Relaxed structures: R3m NiS(11-20) on Fm-3m K2Te(111)

5 cells of NiS(11-20) on 3 of K2Te(111), with [1-10-1] along [10-1]; the film is strained by +3.3% and −2.5% in the plane and +0.2% along its normal. The learned potential PET-MAD placed the film on the substrate, for up to three pairs of terminations. DFT then relaxed up to 6 Å on each side of the interface, with the rest of the substrate held and the rest of the film rigid, and the same atoms of each slab alone.

The strained slab of R3m NiS(11-20) alone (45 Ni and 45 S atoms), relaxed in r2SCAN+rVV10:
90
Lattice="5.7496 0 0 -2.8748 14.9378 0 0 0 25.92" pbc="T T F"
S 5.18 2.22 6.507
S 0.005 5.208 6.507
S 0.58 8.195 6.507
S 1.155 11.183 6.507
S 1.73 14.17 6.507
Ni 3.752 0.967 7.46
Ni 4.327 3.955 7.46
Ni -0.848 6.942 7.46
Ni -0.273 9.93 7.46
Ni 0.302 12.918 7.46
S 2.41 2.885 8.083
S 2.985 5.873 8.083
S 3.56 8.86 8.083
S -1.614 11.848 8.083
S -1.039 14.835 8.083
Ni 0.352 1.923 8.513
Ni 0.927 4.911 8.513
Ni 1.502 7.898 8.513
Ni 2.077 10.886 8.513
Ni 2.652 13.873 8.513
S 4.702 0.667 9.694
S -0.473 3.655 9.694
S 0.102 6.642 9.694
S 0.677 9.63 9.694
S 1.252 12.617 9.695
Ni 2.527 1.358 9.766
Ni 3.102 4.345 9.766
Ni 3.677 7.333 9.766
Ni -1.498 10.32 9.766
Ni -0.923 13.308 9.766
Ni 0.358 1.804 10.972
Ni 0.933 4.791 10.972
Ni 1.508 7.779 10.972
Ni 2.083 10.766 10.972
Ni 2.658 13.754 10.972
S 1.749 0.046 11.326
S 2.323 3.033 11.326
S 2.898 6.021 11.326
S 3.473 9.008 11.326
S -1.701 11.996 11.326
S 4.92 1.549 12.859
S -0.255 4.536 12.859
S 0.32 7.524 12.859
S 0.895 10.511 12.859
S 1.47 13.499 12.859
Ni 2.963 0.294 13.216
Ni 3.538 3.282 13.216
Ni 4.113 6.269 13.216
Ni -1.062 9.257 13.216
Ni -0.487 12.245 13.216
S 2.12 2.065 14.463
Ni -0.031 2.879 14.463
S 2.695 5.052 14.463
Ni 0.544 5.866 14.463
S 3.27 8.04 14.463
Ni 1.119 8.854 14.463
S -1.905 11.027 14.463
Ni 1.694 11.841 14.463
S -1.33 14.015 14.463
Ni 2.269 14.829 14.463
Ni 2.97 0.328 15.699
Ni 3.545 3.316 15.699
Ni 4.119 6.304 15.699
Ni -1.055 9.291 15.699
Ni -0.48 12.279 15.699
S 4.931 1.47 16.039
S -0.243 4.458 16.039
S 0.332 7.445 16.039
S 0.907 10.433 16.039
S 1.482 13.421 16.039
S 2.038 0.497 17.735
S 2.613 3.485 17.735
S 3.188 6.472 17.735
S 3.763 9.46 17.735
S -1.412 12.447 17.735
Ni 0.048 1.199 18.033
Ni 0.623 4.187 18.033
Ni 1.198 7.174 18.033
Ni 1.773 10.162 18.033
Ni 2.348 13.149 18.033
Ni 3.509 1.743 18.628
Ni 4.084 4.731 18.628
Ni -1.091 7.718 18.628
Ni -0.516 10.706 18.628
Ni 0.059 13.693 18.628
S -0.518 2.916 19.401
S 0.057 5.904 19.401
S 0.632 8.891 19.401
S 1.207 11.879 19.401
S 1.782 14.867 19.401

The interface (24 K, 45 Ni, 45 S and 12 Te atoms), relaxed in r2SCAN+rVV10:
126
Lattice="5.7496 0 0 -2.8748 14.9378 0 0 0 46.08" pbc="T T F"
K -0.001 3.322 7.117
K 2.874 8.302 7.117
K -0.001 13.281 7.117
Te 0 0.001 8.223
Te 2.875 4.98 8.223
Te 0 9.959 8.223
K 2.883 1.669 9.436
K 0.008 6.648 9.436
K 2.883 11.627 9.436
K 0 0 11.77
K 2.875 4.979 11.77
K 0 9.959 11.77
Te 2.875 1.66 12.943
Te 0 6.639 12.943
Te 2.875 11.618 12.943
K 0 3.32 14.117
K 2.875 8.299 14.117
K 0 13.278 14.117
K 2.875 1.66 16.464
K 0 6.639 16.464
K 2.875 11.618 16.464
Te 0 3.32 17.638
Te 2.875 8.299 17.638
Te 0 13.278 17.638
K 0 0 18.812
K 2.875 4.979 18.812
K 0 9.959 18.812
K 0.038 3.358 21.222
K 2.864 8.364 21.217
K -0.016 13.255 21.181
Te -2.854 14.92 22.285
Te 2.936 5.023 22.384
Te -0.067 10.013 22.357
K 2.904 1.605 23.36
K 0.153 6.734 23.575
K 2.651 11.758 23.84
S -0.233 11.756 25.923
S 3.925 2.672 26.116
S 4.524 5.667 26.127
S -0.618 8.662 26.119
S 0.543 14.65 26.122
Ni -1.344 13.596 26.527
Ni 2.7 4.513 26.587
Ni 3.309 7.497 26.616
Ni 2.13 1.478 26.662
Ni -1.851 10.46 26.655
S 2.914 12.288 27.429
S 1.215 3.28 27.589
S 1.809 6.265 27.625
S 2.418 9.24 27.693
Ni 0.74 12.919 27.699
S 0.654 0.281 27.758
Ni 4.253 1.011 27.806
Ni 4.801 3.991 27.783
Ni -0.341 6.976 27.796
Ni 0.265 9.938 27.826
Ni 2.664 4.356 29.047
Ni -1.399 13.29 28.99
Ni 2.12 1.385 29.098
Ni 3.262 7.368 29.06
Ni -1.865 10.305 29.111
S 0.009 11.582 29.328
S 0.571 14.55 29.341
S 4.033 2.632 29.373
S 4.593 5.614 29.362
S -0.535 8.585 29.366
S 0.863 1.109 30.913
S 1.429 4.1 30.891
S 2.012 7.087 30.897
S 2.592 10.072 30.91
S 3.147 13.054 30.871
Ni -0.521 2.84 31.256
Ni 0.054 5.828 31.256
Ni 0.629 8.815 31.256
Ni 1.204 11.803 31.256
Ni 1.779 14.79 31.256
S 3.81 1.623 32.503
Ni 1.66 2.437 32.503
S 4.385 4.611 32.503
Ni 2.235 5.425 32.503
S -0.789 7.598 32.503
Ni 2.81 8.412 32.503
S -0.214 10.586 32.503
Ni 3.385 11.4 32.503
S 0.361 13.573 32.503
Ni -1.79 14.387 32.503
Ni -0.521 2.839 33.753
Ni 0.054 5.827 33.753
Ni 0.629 8.814 33.753
Ni 1.204 11.802 33.753
Ni 1.779 14.789 33.753
S 0.863 1.107 34.108
S 1.438 4.095 34.108
S 2.013 7.082 34.108
S 2.588 10.07 34.108
S 3.162 13.057 34.108
S 4.037 2.6 35.669
S 4.612 5.588 35.669
S -0.563 8.575 35.669
S 0.012 11.563 35.669
S 0.587 14.55 35.669
Ni 2.091 1.331 35.939
Ni 2.666 4.319 35.939
Ni 3.241 7.306 35.939
Ni -1.934 10.294 35.939
Ni -1.359 13.282 35.939
Ni 4.223 0.965 37.261
Ni 4.798 3.953 37.261
Ni -0.377 6.94 37.261
Ni 0.198 9.928 37.261
Ni 0.773 12.915 37.261
S 0.622 0.261 37.353
S 1.196 3.248 37.353
S 1.771 6.236 37.353
S 2.346 9.224 37.353
S 2.921 12.211 37.353
Ni 2.097 1.5 38.375
Ni 2.672 4.487 38.375
Ni 3.247 7.475 38.375
Ni -1.928 10.463 38.375
Ni -1.353 13.45 38.375
S 3.881 2.667 38.94
S 4.456 5.654 38.94
S -0.719 8.642 38.94
S -0.144 11.63 38.94
S 0.431 14.617 38.94

The strained slab of R3m NiS(11-20) alone (45 Ni and 45 S atoms), relaxed in r2SCAN+rVV10:
90
Lattice="5.7496 0 0 -2.8748 14.9378 0 0 0 25.92" pbc="T T F"
S 3.957 2.664 6.551
S 4.532 5.651 6.551
S -0.642 8.638 6.552
S -0.068 11.626 6.551
S 0.508 14.614 6.552
Ni 2.159 1.491 7.077
Ni 2.733 4.479 7.076
Ni 3.308 7.466 7.076
Ni -1.866 10.453 7.077
Ni -1.291 13.442 7.076
S 0.669 0.261 8.101
S 1.244 3.248 8.1
S 1.819 6.236 8.1
S 2.394 9.223 8.101
S 2.969 12.211 8.099
Ni 4.257 0.993 8.234
Ni 4.832 3.981 8.234
Ni -0.343 6.968 8.234
Ni 0.232 9.956 8.234
Ni 0.807 12.944 8.234
Ni 2.117 1.378 9.514
Ni 2.692 4.365 9.514
Ni 3.267 7.353 9.514
Ni -1.907 10.34 9.514
Ni -1.333 13.328 9.514
S 4.049 2.626 9.811
S 4.624 5.613 9.811
S -0.551 8.601 9.811
S 0.024 11.588 9.811
S 0.599 14.576 9.811
S 0.877 1.115 11.353
S 1.452 4.103 11.353
S 2.027 7.091 11.353
S 2.602 10.078 11.353
S 3.177 13.066 11.353
Ni -0.501 2.845 11.711
Ni 0.074 5.833 11.711
Ni 0.649 8.82 11.711
Ni 1.224 11.808 11.711
Ni 1.799 14.795 11.711
S 3.83 1.628 12.959
Ni 1.68 2.442 12.959
S 4.405 4.615 12.959
Ni 2.255 5.429 12.959
S -0.769 7.603 12.959
Ni 2.83 8.417 12.959
S -0.194 10.591 12.959
Ni 3.405 11.405 12.959
S 0.381 13.578 12.959
Ni -1.77 14.392 12.959
Ni -0.501 2.844 14.209
Ni 0.074 5.832 14.209
Ni 0.649 8.819 14.209
Ni 1.224 11.807 14.209
Ni 1.799 14.794 14.209
S 0.883 1.112 14.564
S 1.458 4.099 14.564
S 2.032 7.087 14.564
S 2.607 10.075 14.564
S 3.182 13.062 14.564
S 4.057 2.605 16.125
S 4.632 5.593 16.125
S -0.543 8.58 16.125
S 0.032 11.568 16.125
S 0.607 14.555 16.125
Ni 2.111 1.336 16.395
Ni 2.685 4.324 16.395
Ni 3.26 7.311 16.395
Ni -1.914 10.299 16.395
Ni -1.339 13.287 16.395
Ni 4.243 0.97 17.717
Ni 4.818 3.958 17.717
Ni -0.357 6.945 17.717
Ni 0.218 9.933 17.717
Ni 0.793 12.92 17.717
S 0.641 0.266 17.809
S 1.216 3.253 17.809
S 1.791 6.241 17.809
S 2.366 9.229 17.809
S 2.941 12.216 17.809
Ni 2.117 1.505 18.831
Ni 2.692 4.492 18.831
Ni 3.267 7.48 18.831
Ni -1.908 10.467 18.831
Ni -1.333 13.455 18.831
S 3.901 2.672 19.395
S 4.476 5.659 19.395
S -0.699 8.647 19.395
S -0.124 11.634 19.395
S 0.451 14.622 19.395

The interface (24 K, 45 Ni, 45 S and 12 Te atoms), relaxed in r2SCAN+rVV10:
126
Lattice="5.7496 0 0 -2.8748 14.9378 0 0 0 44.8" pbc="T T F"
K -0.001 3.322 6.579
K 2.874 8.302 6.579
K -0.001 13.281 6.579
Te 0 0.001 7.685
Te 2.875 4.98 7.685
Te 0 9.959 7.685
K 2.883 1.669 8.898
K 0.008 6.648 8.898
K 2.883 11.627 8.898
K 0 0 11.232
K 2.875 4.979 11.232
K 0 9.959 11.232
Te 2.875 1.66 12.405
Te 0 6.639 12.405
Te 2.875 11.618 12.405
K 0 3.32 13.579
K 2.875 8.299 13.579
K 0 13.278 13.579
K 2.875 1.66 15.926
K 0 6.639 15.926
K 2.875 11.618 15.926
Te 0 3.32 17.1
Te 2.875 8.299 17.1
Te 0 13.278 17.1
K 0 0 18.273
K 2.875 4.979 18.273
K 0 9.959 18.273
K 0.021 13.3 20.637
K 0.048 3.39 20.702
K 2.843 8.294 20.706
Te 0.058 0.054 21.738
Te -0.03 9.976 21.779
Te 2.897 5.01 21.866
K 2.842 11.681 22.866
K 3.033 1.663 23.097
K -0.091 6.724 23.315
S 1.213 3.537 25.13
S 2.627 9.46 25.135
S 1.037 0.667 25.358
S 2.492 6.636 25.55
S -1.832 12.64 25.627
Ni -0.408 2.291 26.096
Ni 1.032 8.203 26.143
Ni 1.278 10.746 26.169
Ni 2.462 14.12 26.201
Ni -0.073 4.782 26.274
Ni -0.574 14.134 26.538
Ni 2.298 2.191 26.597
Ni 2.314 4.738 26.599
Ni 3.708 8.129 26.585
Ni 3.673 10.708 26.619
S 0.992 12.743 26.916
S -0.371 6.797 26.981
S 3.991 0.751 27.061
S 4.107 3.745 27.14
S -0.262 9.729 27.126
S 1.195 2.01 28.632
S 1.663 4.97 28.671
S 2.451 7.955 28.67
S 2.894 10.932 28.659
S -2.096 13.934 28.691
Ni 5.066 0.789 29.048
Ni -0.247 3.782 29.02
Ni 0.973 9.747 29.03
Ni 0.46 6.812 29.062
Ni 1.671 12.779 29.054
S -1.02 5.558 30.24
Ni 2.602 6.318 30.249
S 0.167 11.537 30.23
S 0.747 14.509 30.243
Ni 1.464 0.389 30.267
S 4.152 2.55 30.288
Ni 1.983 3.365 30.255
S -0.428 8.538 30.269
Ni 3.165 9.345 30.264
Ni -1.964 12.292 30.255
Ni 5.01 0.784 31.511
Ni -0.165 3.772 31.511
Ni 0.41 6.759 31.511
Ni 0.985 9.747 31.511
Ni 1.56 12.734 31.511
S 1.219 2.039 31.866
S 1.794 5.027 31.866
S 2.369 8.015 31.866
S 2.944 11.002 31.866
S -2.231 13.99 31.866
S 3.805 0.546 33.403
S 4.38 3.533 33.403
S -0.795 6.521 33.403
S -0.22 9.508 33.403
S 0.355 12.496 33.403
Ni 2.433 2.304 33.759
Ni 3.008 5.292 33.759
Ni 3.583 8.279 33.759
Ni -1.592 11.267 33.759
Ni -1.017 14.254 33.759
S 1.007 1.137 34.977
Ni 4.58 1.84 34.998
S 1.582 4.125 34.977
Ni -0.595 4.828 34.998
S 2.157 7.112 34.977
Ni -0.02 7.815 34.998
S 2.732 10.1 34.977
Ni 0.555 10.803 34.998
S -2.443 13.087 34.977
Ni 1.13 13.79 34.998
Ni 2.335 2.42 36.25
Ni 2.91 5.408 36.25
Ni 3.485 8.395 36.25
Ni -1.689 11.383 36.25
Ni -1.114 14.37 36.25
S 3.789 0.387 36.672
S 4.364 3.374 36.672
S -0.811 6.362 36.672
S -0.236 9.349 36.672
S 0.339 12.337 36.672
Ni 5.438 1.565 37.586
Ni 0.264 4.553 37.586
Ni 0.839 7.541 37.586
Ni 1.414 10.528 37.586
Ni 1.989 13.516 37.586
S 1.308 2.779 38.194
S 1.883 5.766 38.194
S 2.458 8.754 38.194
S 3.033 11.742 38.194
S -2.141 14.729 38.194

The strained slab of R3m NiS(11-20) alone (45 Ni and 45 S atoms), relaxed in r2SCAN+rVV10:
90
Lattice="5.7496 0 0 -2.8748 14.9378 0 0 0 26.88" pbc="T T F"
S 2.508 9.434 6.944
S 0.83 0.44 6.993
S 1.444 3.427 7.015
S 2.318 6.36 7.248
S -2.258 12.328 7.269
Ni -0.252 2.241 7.755
Ni 0.931 8.134 7.797
Ni 1.555 11.304 7.834
Ni 2.097 14.069 7.849
Ni 0.416 5.331 7.87
Ni 2.015 1.699 8.382
Ni 3.265 7.934 8.414
Ni -1.988 10.447 8.432
Ni -1.308 13.891 8.436
Ni 2.618 4.522 8.455
S 4.063 0.965 8.713
S 4.687 4.011 8.74
S 0.103 9.955 8.711
S -0.553 7.018 8.793
S 0.594 12.953 8.814
S 1.211 1.957 10.416
S 1.822 4.928 10.431
S 2.38 7.963 10.432
S 2.974 10.9 10.426
S -2.208 13.945 10.441
Ni 5.032 0.837 10.775
Ni -0.121 3.827 10.783
Ni 0.456 6.82 10.781
Ni 1.028 9.802 10.787
Ni 1.613 12.801 10.788
Ni 1.46 0.378 12.018
S 4.188 2.595 11.984
Ni 2.041 3.346 12.008
S -0.981 5.579 11.981
Ni 2.62 6.335 11.993
S -0.404 8.57 12
Ni 3.195 9.329 12.024
S 0.172 11.558 11.976
Ni -1.978 12.315 11.993
S 0.738 14.549 12.002
Ni 5.025 0.799 13.258
Ni -0.15 3.787 13.258
Ni 0.425 6.774 13.258
Ni 1 9.762 13.258
Ni 1.575 12.749 13.258
S 1.234 2.055 13.613
S 1.809 5.042 13.613
S 2.384 8.03 13.613
S 2.959 11.017 13.613
S -2.216 14.005 13.613
S 3.82 0.561 15.151
S 4.395 3.549 15.151
S -0.78 6.536 15.151
S -0.205 9.524 15.151
S 0.37 12.511 15.151
Ni 2.448 2.319 15.506
Ni 3.023 5.307 15.506
Ni 3.598 8.294 15.506
Ni -1.577 11.282 15.506
Ni -1.002 14.269 15.506
S 1.022 1.152 16.725
Ni 4.594 1.855 16.745
S 1.597 4.14 16.725
Ni -0.58 4.843 16.745
S 2.172 7.127 16.725
Ni -0.005 7.83 16.745
S 2.747 10.115 16.725
Ni 0.57 10.818 16.745
S -2.428 13.102 16.725
Ni 1.145 13.806 16.745
Ni 2.35 2.435 17.998
Ni 2.925 5.423 17.998
Ni 3.5 8.41 17.998
Ni -1.675 11.398 17.998
Ni -1.1 14.386 17.998
S 3.804 0.402 18.419
S 4.379 3.389 18.419
S -0.796 6.377 18.419
S -0.221 9.364 18.419
S 0.354 12.352 18.419
Ni -0.296 1.581 19.334
Ni 0.279 4.568 19.334
Ni 0.854 7.556 19.334
Ni 1.428 10.543 19.334
Ni 2.003 13.531 19.334
S 1.323 2.794 19.941
S 1.898 5.782 19.941
S 2.473 8.769 19.941
S 3.048 11.757 19.941
S -2.126 14.744 19.941
